Relaxed point defects in ZrO2 (Pca21)

Each is one defect in a periodic cell, named by the atoms that it adds and removes. Nearby atoms may have rearranged, and its site needn't be the most stable one. Unless it was free, the lattice is the bulk crystal's, which may come from another functional.

Mo in place of one Zr atom (MoO64Zr31, charge -3, atomic moments summing to 1 μB), loosely relaxed in HSE06:
96
Lattice="10.5737 0 0 5.2868 -10.1458 0 5.2868 0 -10.1966" pbc="T T T"
Zr 10.714 -3.852 -10.192
Zr 15.995 -3.922 -10.195
Zr 13.228 -6.44 -10.06
Mo 11.222 -8.67 -9.897
O 14.649 -9.979 -8.97
O 19.947 -9.931 -8.966
O 12.002 -0.171 -8.955
O 17.285 -5.256 -8.917
O 11.977 -5.218 -8.858
O 9.345 -4.866 -8.931
O 14.636 -4.883 -8.895
O 6.702 -0.252 -8.892
O 16.554 -7.956 -8.381
O 5.992 -2.885 -8.376
O 11.307 -2.855 -8.386
O 8.647 -2.207 -8.409
O 13.941 -2.188 -8.365
O 8.617 -7.217 -8.345
O 13.9 -7.19 -8.207
O 11.124 -8.101 -7.858
Zr 13.006 -8.951 -7.659
Zr 18.386 -8.969 -7.713
Zr 7.755 -3.877 -7.662
Zr 10.402 -1.181 -7.684
Zr 5.12 -1.134 -7.701
Zr 10.404 -6.243 -7.623
Zr 15.707 -6.245 -7.64
Zr 13.075 -3.889 -7.635
O 9.166 -9.962 -6.402
O 14.465 -9.993 -6.419
O 6.501 -5.257 -6.351
O 9.145 -4.895 -6.378
O 11.828 -0.209 -6.431
O 11.808 -5.265 -6.336
O 14.449 -4.875 -6.34
O 6.53 -0.227 -6.349
O 7.256 -7.971 -5.88
O 9.875 -2.22 -5.868
O 15.178 -7.263 -5.829
O 7.235 -2.892 -5.831
O 12.512 -2.889 -5.823
O 4.585 -2.209 -5.835
O 12.579 -7.996 -5.66
O 9.876 -7.213 -5.736
Zr 16.036 -8.985 -5.184
Zr 10.771 -8.934 -5.135
Zr 8.095 -6.276 -5.089
Zr 13.431 -6.261 -5.052
Zr 5.464 -3.893 -5.064
Zr 10.747 -3.891 -5.073
Zr 8.116 -1.192 -5.11
Zr 13.413 -1.198 -5.14
O 9.375 -9.986 -3.875
O 14.667 -9.972 -3.882
O 11.993 -0.216 -3.887
O 12.034 -5.252 -3.799
O 6.778 -5.236 -3.788
O 9.391 -4.917 -3.819
O 14.706 -4.934 -3.789
O 6.727 -0.194 -3.824
O 5.993 -7.951 -3.454
O 8.651 -7.296 -3.316
O 6.002 -2.855 -3.286
O 11.281 -2.878 -3.274
O 3.355 -2.213 -3.309
O 8.662 -2.238 -3.331
O 11.248 -7.966 -3.238
O 13.942 -7.269 -3.225
Zr 7.722 -8.998 -2.643
Zr 13.04 -8.968 -2.564
Zr 5.118 -1.174 -2.573
Zr 10.36 -6.274 -2.513
Zr 7.786 -3.889 -2.504
Zr 13.053 -3.891 -2.533
Zr 10.403 -1.148 -2.515
Zr 5.185 -6.37 -2.443
O 14.266 -10.135 -1.429
O 9.108 -9.937 -1.319
O 11.768 -5.27 -1.262
O 3.827 -4.881 -1.263
O 9.132 -4.898 -1.274
O 6.422 -0.162 -1.285
O 1.239 -0.148 -1.306
O 6.446 -5.169 -1.233
O 7.098 -7.752 -1.135
O 4.541 -2.183 -0.764
O 12.489 -7.957 -0.725
O 4.578 -7.25 -0.692
O 9.787 -7.288 -0.676
O 1.913 -2.869 -0.743
O 7.199 -2.827 -0.739
O 9.863 -2.227 -0.732
Zr 10.72 -8.959 -0.02
Zr 13.421 -6.281 -0.008
Zr 2.767 -1.136 -0.044
Zr 8.116 -1.15 -0.009

Mo in place of one Zr atom (MoO64Zr31, charge -4), loosely relaxed in HSE06:
96
Lattice="10.5737 0 0 5.2868 -10.1458 0 5.2868 0 -10.1966" pbc="T T T"
Zr 13.238 -6.485 -10.036
Mo 11.368 -8.734 -9.9
O 14.686 -10.008 -8.973
O 19.921 -9.969 -8.95
O 12 -0.179 -8.96
O 17.285 -5.26 -8.916
O 11.967 -5.246 -8.864
O 9.34 -4.864 -8.932
O 14.634 -4.891 -8.896
O 6.677 -0.332 -8.855
O 16.552 -7.962 -8.379
O 5.974 -2.913 -8.357
O 11.305 -2.875 -8.385
O 8.649 -2.214 -8.398
O 13.931 -2.215 -8.365
O 8.603 -7.213 -8.331
O 13.922 -7.185 -8.17
O 11.102 -8.088 -7.848
Zr 18.387 -8.978 -7.724
Zr 12.975 -8.937 -7.693
Zr 7.754 -3.868 -7.667
Zr 5.099 -1.154 -7.686
Zr 10.398 -1.196 -7.687
Zr 10.395 -6.243 -7.623
Zr 15.714 -6.242 -7.639
Zr 13.071 -3.916 -7.647
O 9.16 -9.963 -6.4
O 14.466 -10 -6.431
O 9.144 -4.89 -6.378
O 11.832 -0.216 -6.443
O 6.504 -5.26 -6.342
O 11.811 -5.271 -6.333
O 14.451 -4.873 -6.335
O 6.518 -0.216 -6.342
O 7.261 -7.977 -5.886
O 9.876 -2.221 -5.857
O 15.188 -7.257 -5.818
O 7.231 -2.887 -5.832
O 12.512 -2.893 -5.833
O 4.581 -2.212 -5.823
O 9.878 -7.202 -5.728
O 12.581 -7.986 -5.632
Zr 16.033 -8.991 -5.205
Zr 10.774 -8.925 -5.136
Zr 8.094 -6.276 -5.091
Zr 5.465 -3.902 -5.05
Zr 10.752 -3.894 -5.075
Zr 8.108 -1.181 -5.124
Zr 13.408 -1.2 -5.144
Zr 13.448 -6.259 -5.033
O 9.37 -9.985 -3.887
O 14.661 -9.968 -3.894
O 11.987 -0.216 -3.904
O 6.796 -5.229 -3.786
O 12.042 -5.245 -3.79
O 9.398 -4.916 -3.826
O 14.721 -4.941 -3.781
O 6.722 -0.191 -3.826
O 5.994 -7.955 -3.484
O 8.663 -7.298 -3.33
O 5.997 -2.851 -3.286
O 11.276 -2.876 -3.284
O 3.347 -2.208 -3.314
O 8.647 -2.234 -3.338
O 11.248 -7.963 -3.225
O 13.955 -7.272 -3.197
Zr 7.711 -8.987 -2.649
Zr 13.037 -8.971 -2.567
Zr 5.111 -1.168 -2.574
Zr 10.362 -6.261 -2.513
Zr 7.787 -3.885 -2.495
Zr 13.052 -3.873 -2.507
Zr 10.391 -1.149 -2.531
Zr 5.218 -6.408 -2.393
O 14.259 -10.136 -1.439
O 9.135 -9.893 -1.353
O 11.778 -5.273 -1.259
O 3.829 -4.877 -1.257
O 9.154 -4.879 -1.288
O 1.208 -0.156 -1.349
O 6.424 -0.163 -1.288
O 7.066 -7.68 -1.215
O 6.442 -5.135 -1.238
O 4.531 -2.165 -0.776
O 12.497 -7.965 -0.716
O 9.8 -7.275 -0.672
O 4.591 -7.233 -0.65
O 1.894 -2.85 -0.747
O 7.193 -2.819 -0.735
O 9.852 -2.227 -0.737
Zr 10.718 -8.961 -0.026
Zr 13.431 -6.286 -0.003
Zr 10.717 -3.915 -0.002
Zr 5.41 -3.834 -0.004
Zr 8.119 -1.146 -0.012
Zr 2.739 -1.023 -0.037

V in place of one Zr atom (O64VZr31, charge -3, atomic moments summing to 2 μB), loosely relaxed in r2SCAN:
96
Lattice="10.5737 0 0 5.2868 -10.1458 0 5.2868 0 -10.1966" pbc="T T T"
V 10.931 -8.876 -10.003
O 19.907 -9.943 -8.958
O 14.621 -9.953 -8.946
O 11.988 -5.28 -8.902
O 17.289 -5.266 -8.905
O 9.354 -4.868 -8.916
O 14.642 -4.882 -8.923
O 6.713 -0.211 -8.881
O 11.98 -0.193 -8.933
O 16.564 -7.962 -8.372
O 13.93 -7.26 -8.387
O 5.99 -2.886 -8.373
O 11.284 -2.882 -8.385
O 8.631 -2.189 -8.384
O 13.924 -2.184 -8.359
O 8.618 -7.228 -8.325
O 11.271 -7.954 -8.182
Zr 18.368 -8.978 -7.695
Zr 13.031 -8.947 -7.651
Zr 15.705 -6.251 -7.663
Zr 7.758 -3.878 -7.652
Zr 13.053 -3.886 -7.652
Zr 10.402 -1.174 -7.68
Zr 5.116 -1.136 -7.707
Zr 10.403 -6.243 -7.626
O 14.451 -9.959 -6.399
O 9.171 -9.942 -6.385
O 6.504 -5.279 -6.352
O 9.143 -4.878 -6.358
O 14.436 -4.891 -6.37
O 6.51 -0.194 -6.354
O 11.822 -0.221 -6.388
O 11.797 -5.263 -6.342
O 9.868 -2.198 -5.866
O 7.239 -7.967 -5.845
O 12.543 -7.975 -5.757
O 15.155 -7.27 -5.846
O 9.877 -7.241 -5.765
O 7.225 -2.887 -5.825
O 12.51 -2.89 -5.821
O 4.581 -2.186 -5.827
Zr 10.746 -8.956 -5.099
Zr 16.045 -8.971 -5.141
Zr 8.083 -6.265 -5.084
Zr 13.396 -6.253 -5.086
Zr 5.45 -3.89 -5.091
Zr 10.739 -3.866 -5.081
Zr 8.102 -1.177 -5.12
Zr 13.392 -1.18 -5.112
O 14.652 -9.949 -3.87
O 9.349 -9.961 -3.835
O 6.729 -5.254 -3.8
O 12.007 -5.264 -3.808
O 9.368 -4.894 -3.819
O 14.654 -4.905 -3.811
O 6.713 -0.21 -3.811
O 11.993 -0.178 -3.844
O 11.264 -7.969 -3.262
O 5.996 -7.944 -3.333
O 8.628 -7.263 -3.256
O 13.914 -7.265 -3.263
O 5.99 -2.882 -3.28
O 11.276 -2.88 -3.264
O 3.341 -2.189 -3.283
O 8.653 -2.218 -3.338
Zr 10.414 -6.258 -2.551
Zr 7.772 -3.869 -2.559
Zr 5.114 -1.179 -2.554
Zr 7.717 -8.962 -2.523
Zr 13.058 -8.98 -2.547
Zr 5.117 -6.314 -2.48
Zr 13.052 -3.889 -2.539
Zr 10.414 -1.137 -2.523
O 14.306 -10.109 -1.393
O 9.149 -9.935 -1.282
O 11.812 -5.301 -1.255
O 6.504 -5.234 -1.26
O 3.868 -4.876 -1.263
O 9.147 -4.885 -1.28
O 1.254 -0.241 -1.293
O 6.45 -0.186 -1.26
O 7.248 -7.915 -0.757
O 12.507 -7.982 -0.715
O 4.572 -7.261 -0.719
O 9.881 -7.246 -0.722
O 1.942 -2.906 -0.718
O 7.212 -2.865 -0.743
O 4.558 -2.19 -0.737
O 9.862 -2.228 -0.73
Zr 10.723 -8.953 -0.014
Zr 13.431 -6.299 -0.004
Zr 8.08 -6.249 -0.02
Zr 5.445 -3.872 -0.008
Zr 10.755 -3.897 -0.005
Zr 8.103 -1.157 -0.014
Zr 2.765 -1.149 -0.027

V in place of one Zr atom (O64VZr31, charge -2, atomic moments summing to 2.7 μB), loosely relaxed in r2SCAN:
96
Lattice="10.5737 0 0 5.2868 -10.1458 0 5.2868 0 -10.1966" pbc="T T T"
V 10.927 -8.871 -10.007
O 19.906 -9.944 -8.953
O 14.626 -9.958 -8.94
O 11.999 -5.26 -8.911
O 17.287 -5.271 -8.916
O 9.359 -4.87 -8.914
O 14.644 -4.878 -8.913
O 6.716 -0.207 -8.889
O 11.976 -0.198 -8.936
O 16.566 -7.967 -8.371
O 13.93 -7.262 -8.385
O 5.993 -2.882 -8.373
O 11.288 -2.883 -8.375
O 8.637 -2.193 -8.373
O 13.926 -2.189 -8.359
O 8.619 -7.226 -8.327
O 11.273 -7.948 -8.185
Zr 13.032 -8.953 -7.651
Zr 18.372 -8.979 -7.701
Zr 15.705 -6.258 -7.662
Zr 7.757 -3.889 -7.659
Zr 10.4 -1.181 -7.678
Zr 5.119 -1.135 -7.706
Zr 10.406 -6.245 -7.627
Zr 13.06 -3.887 -7.646
O 14.446 -9.964 -6.395
O 9.161 -9.947 -6.383
O 6.493 -5.262 -6.363
O 11.792 -5.252 -6.353
O 9.134 -4.878 -6.354
O 14.435 -4.885 -6.364
O 6.507 -0.196 -6.359
O 11.81 -0.201 -6.4
O 7.24 -7.965 -5.841
O 12.542 -7.975 -5.759
O 15.157 -7.268 -5.843
O 9.878 -7.24 -5.766
O 7.225 -2.888 -5.822
O 12.514 -2.884 -5.816
O 4.583 -2.187 -5.827
O 9.875 -2.192 -5.848
Zr 10.745 -8.957 -5.103
Zr 16.038 -8.973 -5.139
Zr 8.083 -6.27 -5.087
Zr 13.397 -6.256 -5.085
Zr 5.445 -3.886 -5.091
Zr 10.735 -3.875 -5.081
Zr 8.101 -1.184 -5.112
Zr 13.394 -1.181 -5.115
O 14.657 -9.952 -3.861
O 11.995 -0.184 -3.851
O 9.357 -9.964 -3.832
O 12.01 -5.26 -3.816
O 6.738 -5.241 -3.814
O 9.373 -4.897 -3.814
O 14.66 -4.902 -3.804
O 6.72 -0.199 -3.817
O 11.264 -7.969 -3.261
O 5.996 -7.942 -3.336
O 8.63 -7.265 -3.257
O 13.915 -7.264 -3.266
O 5.992 -2.873 -3.274
O 11.28 -2.883 -3.262
O 3.347 -2.195 -3.284
O 8.653 -2.221 -3.328
Zr 10.412 -6.267 -2.552
Zr 7.775 -3.877 -2.553
Zr 5.115 -1.177 -2.556
Zr 7.717 -8.965 -2.529
Zr 13.064 -8.98 -2.547
Zr 5.12 -6.317 -2.479
Zr 13.054 -3.891 -2.545
Zr 10.416 -1.143 -2.517
O 14.305 -10.11 -1.388
O 9.14 -9.945 -1.282
O 11.796 -5.273 -1.276
O 6.499 -5.233 -1.266
O 3.859 -4.873 -1.262
O 9.143 -4.888 -1.274
O 1.253 -0.236 -1.299
O 6.444 -0.178 -1.272
O 7.247 -7.915 -0.763
O 12.504 -7.978 -0.714
O 4.57 -7.259 -0.72
O 9.881 -7.245 -0.716
O 1.944 -2.904 -0.713
O 7.212 -2.867 -0.737
O 4.559 -2.185 -0.731
O 9.866 -2.228 -0.721
Zr 10.718 -8.958 -0.014
Zr 8.076 -6.258 -0.016
Zr 13.432 -6.303 -0.006
Zr 5.441 -3.875 -0.01
Zr 10.748 -3.902 -0.003
Zr 2.761 -1.153 -0.026
Zr 8.104 -1.161 -0.012

V in place of one Zr atom (O128VZr63, charge +1), loosely relaxed in r2SCAN:
192
Lattice="0 10.1458 10.1966 0 10.1458 -10.1966 -10.5737 10.1458 0" pbc="T T T"
O -1.019 10.416 -9.121
O -3.857 15.028 -8.915
O -6.501 15.395 -8.911
O -9.075 20.129 -8.88
O -7.199 18.087 -8.373
O -1.925 13.047 -8.349
Zr -0.119 8.99 -7.711
Zr -2.811 11.364 -7.643
Zr -5.459 14.034 -7.633
Zr -8.087 16.387 -7.647
O -1.406 10.337 -6.458
O -4.068 15.029 -6.368
O -6.719 15.395 -6.359
O -9.344 20.108 -6.37
O -0.695 7.969 -5.855
O -0.715 13.007 -5.856
O -8.666 22.508 -5.881
O -3.362 12.33 -5.834
O -6.001 13.022 -5.811
O -8.638 17.403 -5.829
O -3.359 17.411 -5.84
O -5.995 18.091 -5.82
Zr -2.47 8.966 -5.136
Zr -5.138 11.314 -5.088
Zr -7.773 14.021 -5.093
Zr -2.484 14.025 -5.103
Zr -10.42 16.427 -5.117
Zr -5.126 16.395 -5.095
Zr -7.769 19.094 -5.098
Zr -10.406 21.467 -5.113
O -1.224 10.319 -3.861
O -1.207 5.263 -3.816
O -3.862 9.942 -3.827
O -6.509 10.335 -3.797
O -9.163 15.021 -3.814
O -3.858 15.02 -3.821
O -6.509 15.388 -3.815
O -1.216 15.376 -3.826
O -9.152 20.094 -3.821
O -3.864 20.083 -3.822
O -6.509 20.465 -3.814
O -9.147 25.171 -3.815
O -1.934 7.931 -3.311
O -4.582 12.328 -3.273
O -1.932 13.004 -3.292
O -9.861 17.395 -3.277
O -4.581 17.396 -3.279
O -7.23 18.081 -3.279
O -1.914 18.057 -3.335
O -9.866 22.473 -3.295
O -7.231 23.161 -3.287
O -7.244 13.02 -3.244
Zr -0.14 3.897 -2.616
Zr -0.175 8.945 -2.572
Zr -2.813 11.317 -2.563
Zr -0.163 14.019 -2.554
Zr -8.089 16.395 -2.552
Zr -2.803 16.394 -2.565
Zr -2.794 6.245 -2.534
Zr -5.457 8.948 -2.547
Zr -8.121 11.347 -2.495
Zr -5.451 14.022 -2.55
Zr -5.457 19.097 -2.548
Zr -8.096 21.463 -2.55
O -1.632 20.28 -1.417
O -1.422 5.076 -1.253
O -4.089 9.953 -1.268
O -6.772 10.289 -1.252
O -1.438 10.301 -1.292
O -9.373 14.964 -1.251
O -4.08 15.018 -1.267
O -6.717 15.391 -1.265
O -1.438 15.384 -1.274
O -9.382 20.08 -1.265
O -4.165 20.122 -1.26
O -6.76 20.459 -1.258
O -9.361 25.182 -1.268
O -0.737 7.882 -0.776
O -3.371 17.414 -0.762
O -8.665 27.614 -0.772
O -3.34 7.232 -0.72
O -5.99 7.945 -0.717
O -3.353 12.328 -0.731
O -6.015 12.999 -0.734
O -0.716 13.012 -0.731
O -8.645 17.372 -0.724
O -6.019 18.077 -0.732
O -0.729 18.055 -0.731
O -8.65 22.481 -0.734
O -3.326 22.478 -0.727
O -6.001 23.165 -0.738
O -0.615 2.506 -0.627
O -8.625 12.289 -0.604
Zr -5.14 6.251 -0.007
Zr -7.769 8.944 0.043
Zr -2.482 8.946 -0.012
Zr -5.119 11.323 0.004
Zr -7.75 14.038 0.022
Zr -2.489 14.028 -0.002
Zr -10.408 16.386 0.002
Zr -5.125 16.396 -0.012
Zr -7.776 19.085 0.004
Zr -2.509 19.093 -0.03
Zr -10.412 21.467 -0.006
Zr -5.148 21.472 0.001
Zr -7.772 24.171 -0.005
Zr -10.416 26.539 -0.012
Zr -2.549 3.865 0.054
V -10.274 11.423 0.135
O -1.212 5.25 1.283
O -3.838 9.952 1.278
O -6.461 10.322 1.3
O -1.209 10.317 1.259
O -9.147 15.016 1.301
O -3.847 15.05 1.285
O -6.495 15.4 1.285
O -1.211 15.42 1.283
O -9.135 20.102 1.293
O -3.806 20.146 1.281
O -6.482 20.462 1.288
O -9.142 25.173 1.281
O -9.858 12.319 1.698
O -4.567 7.255 1.817
O -1.921 7.947 1.806
O -4.567 12.345 1.812
O -7.216 13.032 1.839
O -1.925 13.029 1.823
O -9.855 17.407 1.802
O -4.546 17.438 1.792
O -7.209 18.09 1.831
O -1.907 18.162 1.827
O -9.862 22.477 1.826
O -4.565 22.512 1.808
O -7.214 23.157 1.819
O -9.832 27.573 1.796
Zr -0.154 8.961 2.542
Zr -2.796 11.328 2.541
Zr -0.157 14.031 2.549
Zr -2.789 16.429 2.544
Zr -0.166 3.92 2.569
Zr -2.802 6.271 2.554
Zr -5.418 8.946 2.558
Zr -8.027 11.316 2.564
Zr -5.432 14.04 2.56
Zr -8.089 16.411 2.564
Zr -5.438 19.102 2.559
Zr -8.088 21.471 2.557
O -1.422 5.245 3.822
O -4.061 9.965 3.826
O -6.703 10.32 3.839
O -1.416 10.334 3.806
O -9.368 15.048 3.842
O -4.065 15.044 3.834
O -6.713 15.403 3.835
O -1.428 15.406 3.832
O -4.067 20.111 3.826
O -6.712 20.474 3.842
O -9.358 25.181 3.832
O -9.356 20.097 3.861
O -0.716 7.942 4.335
O -3.351 12.339 4.373
O -6.004 13.013 4.365
O -0.704 13.03 4.385
O -8.638 17.417 4.379
O -3.356 17.422 4.358
O -5.994 18.101 4.378
O -8.636 22.478 4.372
Zr -2.47 8.962 5.084
Zr -5.123 11.323 5.103
Zr -7.771 14.036 5.095
Zr -2.483 14.032 5.098
Zr -10.417 16.425 5.123
Zr -5.12 16.406 5.108
Zr -7.771 19.114 5.122
Zr -10.413 21.474 5.103
O -1.211 10.328 6.34
O -3.845 15.03 6.39
O -6.5 15.395 6.377
O -9.143 20.088 6.468
O -4.591 12.339 6.908
O -1.909 13.021 6.944
O -9.871 17.41 6.924
O -4.566 17.391 6.942
O -7.201 18.08 6.91
O -9.851 22.493 6.917
Zr -2.82 11.313 7.631
Zr -5.456 14.028 7.641
Zr -8.106 16.404 7.636
Zr -0.209 8.978 7.686
O -4.09 15.023 8.937
O -6.732 15.404 8.93
O -9.566 20.288 9.071

V in place of one Zr atom (O128VZr63, charge -1, atomic moments summing to 1.9 μB), relaxed in r2SCAN:
192
Lattice="0 10.1458 10.1966 0 10.1458 -10.1966 -10.5737 10.1458 0" pbc="T T T"
O -1.216 10.371 -8.953
O -3.855 15.031 -8.921
O -6.505 15.406 -8.918
O -9.17 20.108 -8.919
O -7.234 18.11 -8.366
O -1.947 13.054 -8.328
Zr -0.169 8.998 -7.691
Zr -2.792 11.324 -7.672
Zr -5.444 14.035 -7.656
Zr -8.099 16.411 -7.646
O -1.423 10.335 -6.379
O -4.073 15.032 -6.369
O -6.719 15.402 -6.368
O -9.361 20.107 -6.372
O -0.707 7.955 -5.827
O -3.347 12.331 -5.818
O -5.995 13.028 -5.825
O -0.702 13.028 -5.818
O -8.639 17.405 -5.815
O -3.354 17.41 -5.827
O -5.998 18.101 -5.826
O -8.649 22.491 -5.84
Zr -2.471 8.958 -5.109
Zr -5.124 11.33 -5.103
Zr -7.775 14.034 -5.092
Zr -2.482 14.031 -5.106
Zr -10.422 16.402 -5.089
Zr -5.125 16.402 -5.104
Zr -7.772 19.108 -5.109
Zr -10.411 21.474 -5.105
O -1.206 5.24 -3.799
O -3.854 9.956 -3.822
O -6.498 10.327 -3.82
O -1.215 10.33 -3.823
O -9.136 15.037 -3.81
O -3.855 15.035 -3.818
O -6.497 15.407 -3.819
O -1.213 15.4 -3.815
O -9.146 20.108 -3.822
O -3.859 20.105 -3.821
O -6.506 20.478 -3.822
O -9.147 25.177 -3.817
O -1.933 7.946 -3.278
O -4.577 12.336 -3.273
O -7.222 13.026 -3.273
O -1.932 13.025 -3.274
O -9.866 17.414 -3.271
O -4.58 17.411 -3.279
O -7.225 18.102 -3.277
O -1.93 18.096 -3.285
O -9.866 22.482 -3.275
O -7.229 23.174 -3.279
Zr -5.452 8.959 -2.551
Zr -0.164 8.96 -2.555
Zr -2.809 11.329 -2.557
Zr -5.456 14.032 -2.553
Zr -0.163 14.036 -2.552
Zr -5.451 19.107 -2.555
Zr -8.094 21.478 -2.554
Zr -0.162 3.836 -2.493
Zr -2.798 6.241 -2.547
Zr -8.128 11.34 -2.521
Zr -8.093 16.4 -2.55
Zr -2.803 16.414 -2.547
O -1.431 5.243 -1.25
O -4.073 9.96 -1.271
O -6.719 10.332 -1.272
O -1.433 10.331 -1.274
O -4.077 15.03 -1.269
O -9.367 15.051 -1.262
O -6.722 15.398 -1.268
O -1.433 15.399 -1.268
O -9.365 20.109 -1.272
O -4.092 20.107 -1.271
O -6.726 20.476 -1.271
O -9.361 25.177 -1.266
O -8.672 12.365 -0.753
O -0.715 2.826 -0.702
O -3.354 7.264 -0.728
O -6.002 7.954 -0.723
O -0.715 7.954 -0.729
O -3.356 12.337 -0.728
O -6.004 13.022 -0.727
O -0.714 13.025 -0.726
O -8.646 17.419 -0.725
O -3.357 17.416 -0.728
O -6.005 18.098 -0.728
O -0.713 18.084 -0.723
O -8.646 22.484 -0.727
O -3.371 22.473 -0.722
O -6.007 23.172 -0.731
O -8.643 27.559 -0.727
Zr -2.446 3.842 0.008
Zr -5.125 6.253 -0.005
Zr -7.796 8.982 -0.008
Zr -2.486 8.96 -0.005
Zr -5.133 11.329 -0.009
Zr -7.792 14.017 -0.003
Zr -2.488 14.036 -0.004
Zr -10.416 16.405 0.004
Zr -5.125 16.405 -0.005
Zr -7.773 19.107 -0.002
Zr -2.465 19.136 -0.012
Zr -10.417 21.476 -0.005
Zr -5.133 21.476 -0.004
Zr -7.77 24.184 -0.005
Zr -10.413 26.552 0.002
V -10.343 11.336 0.065
O -1.203 5.258 1.291
O -3.865 9.96 1.276
O -6.516 10.337 1.273
O -1.221 10.331 1.273
O -9.139 15.044 1.285
O -3.856 15.036 1.28
O -6.498 15.41 1.284
O -1.217 15.405 1.283
O -9.151 20.108 1.276
O -3.867 20.101 1.273
O -6.509 20.478 1.279
O -9.145 25.176 1.284
O -4.581 7.266 1.823
O -1.935 7.95 1.816
O -9.852 12.347 1.774
O -4.579 12.339 1.818
O -7.218 13.03 1.823
O -1.935 13.026 1.818
O -9.86 17.418 1.826
O -4.579 17.409 1.829
O -7.221 18.103 1.824
O -1.933 18.115 1.826
O -9.867 22.484 1.818
O -4.578 22.481 1.823
O -7.219 23.171 1.817
O -9.869 27.56 1.822
Zr -0.148 3.872 2.541
Zr -2.804 6.246 2.542
Zr -5.458 8.963 2.542
Zr -0.166 8.962 2.543
Zr -8.112 11.331 2.526
Zr -2.81 11.331 2.546
Zr -5.45 14.039 2.544
Zr -0.162 14.036 2.549
Zr -2.801 16.412 2.545
Zr -5.445 19.111 2.544
Zr -8.091 21.477 2.542
Zr -8.088 16.406 2.55
O -1.429 5.262 3.836
O -4.077 9.961 3.825
O -6.722 10.335 3.823
O -1.433 10.327 3.818
O -9.359 15.039 3.832
O -4.072 15.035 3.828
O -6.716 15.406 3.831
O -1.433 15.404 3.834
O -9.356 20.102 3.825
O -4.064 20.105 3.825
O -6.713 20.478 3.826
O -9.367 25.18 3.834
O -0.71 7.954 4.362
O -3.357 12.34 4.368
O -5.999 13.031 4.374
O -0.717 13.018 4.357
O -8.637 17.413 4.38
O -3.354 17.41 4.372
O -5.995 18.102 4.373
O -8.638 22.487 4.354
Zr -2.48 8.959 5.098
Zr -5.128 11.332 5.095
Zr -7.772 14.036 5.092
Zr -2.475 14.031 5.104
Zr -10.415 16.411 5.104
Zr -5.126 16.403 5.098
Zr -7.767 19.114 5.103
Zr -10.41 21.473 5.084
O -1.208 10.332 6.361
O -3.856 15.033 6.375
O -6.503 15.403 6.378
O -9.147 20.106 6.386
O -4.586 12.338 6.918
O -1.939 13.017 6.922
O -9.868 17.416 6.93
O -4.575 17.406 6.925
O -7.219 18.098 6.921
O -9.861 22.495 6.874
Zr -5.444 14.033 7.644
Zr -8.102 16.409 7.644
Zr -0.155 8.996 7.677
Zr -2.792 11.317 7.655
O -1.458 10.29 8.891
O -4.071 15.029 8.925
O -6.72 15.405 8.925
O -9.367 20.134 8.957
